Relaxed structures: Mo(110) on ZrN(110) (rock salt structure)

The metal film is strained to fit the substrate, and the learned potential PET-MAD placed it. DFT then relaxed the substrate's upper half and the film's two nearest planes, with the rest of the film rigid.

The substrate's slab alone (18 N and 18 Zr atoms), relaxed in r2SCAN+rVV10:
36
Lattice="3.2365 4.5771 0 -6.4731 4.5771 0 0 0 27.8081" pbc="T T F"
Zr -1.617 2.29 5.529
Zr 1.619 2.29 5.529
N -4.854 4.578 5.5
N -1.617 4.578 5.5
N 1.619 4.578 5.5
Zr -1.617 6.867 5.529
Zr 0.001 0.001 6.931
Zr -3.235 4.578 6.931
Zr 0.001 4.578 6.931
N -3.236 2.29 6.994
N 0.001 2.29 6.994
N -3.236 6.867 6.994
Zr -1.618 2.289 8.633
Zr 1.618 2.289 8.633
N -4.855 4.577 8.634
N -1.618 4.577 8.634
N 1.618 4.577 8.634
Zr -1.618 6.866 8.633
N -3.236 2.289 10.249
N 0.001 2.289 10.249
N -3.236 6.866 10.249
Zr 0.001 0 10.292
Zr -3.236 4.577 10.292
Zr 0.001 4.577 10.292
N -4.855 4.577 11.918
N -1.618 4.577 11.918
N 1.618 4.577 11.918
Zr -1.618 2.288 11.965
Zr 1.618 2.288 11.965
Zr -1.618 6.866 11.965
Zr 0 0 13.375
N -3.236 2.289 13.401
N 0 2.289 13.401
Zr -3.236 4.577 13.375
Zr 0 4.577 13.375
N -3.236 6.866 13.401

The strained film alone (24 Mo atoms), relaxed in r2SCAN+rVV10:
24
Lattice="3.2365 4.5771 0 -6.4731 4.5771 0 0 0 27.8081" pbc="T T F"
Mo 0.854 2.622 15.84
Mo -1.843 3.385 15.84
Mo -4.541 4.148 15.84
Mo 2.472 4.911 15.84
Mo -0.225 5.674 15.84
Mo -2.922 6.437 15.84
Mo -1.304 1.861 17.887
Mo 0.315 4.15 17.887
Mo -2.382 4.913 17.887
Mo -5.08 5.676 17.887
Mo -0.764 7.201 17.887
Mo -3.461 7.964 17.887
Mo 0.855 2.625 20.068
Mo -1.842 3.387 20.068
Mo -4.54 4.15 20.068
Mo 2.473 4.913 20.068
Mo -0.224 5.676 20.068
Mo -2.921 6.439 20.068
Mo -1.303 1.862 22.291
Mo 0.315 4.15 22.291
Mo -2.382 4.913 22.291
Mo -5.079 5.676 22.291
Mo -0.764 7.202 22.291
Mo -3.461 7.965 22.291
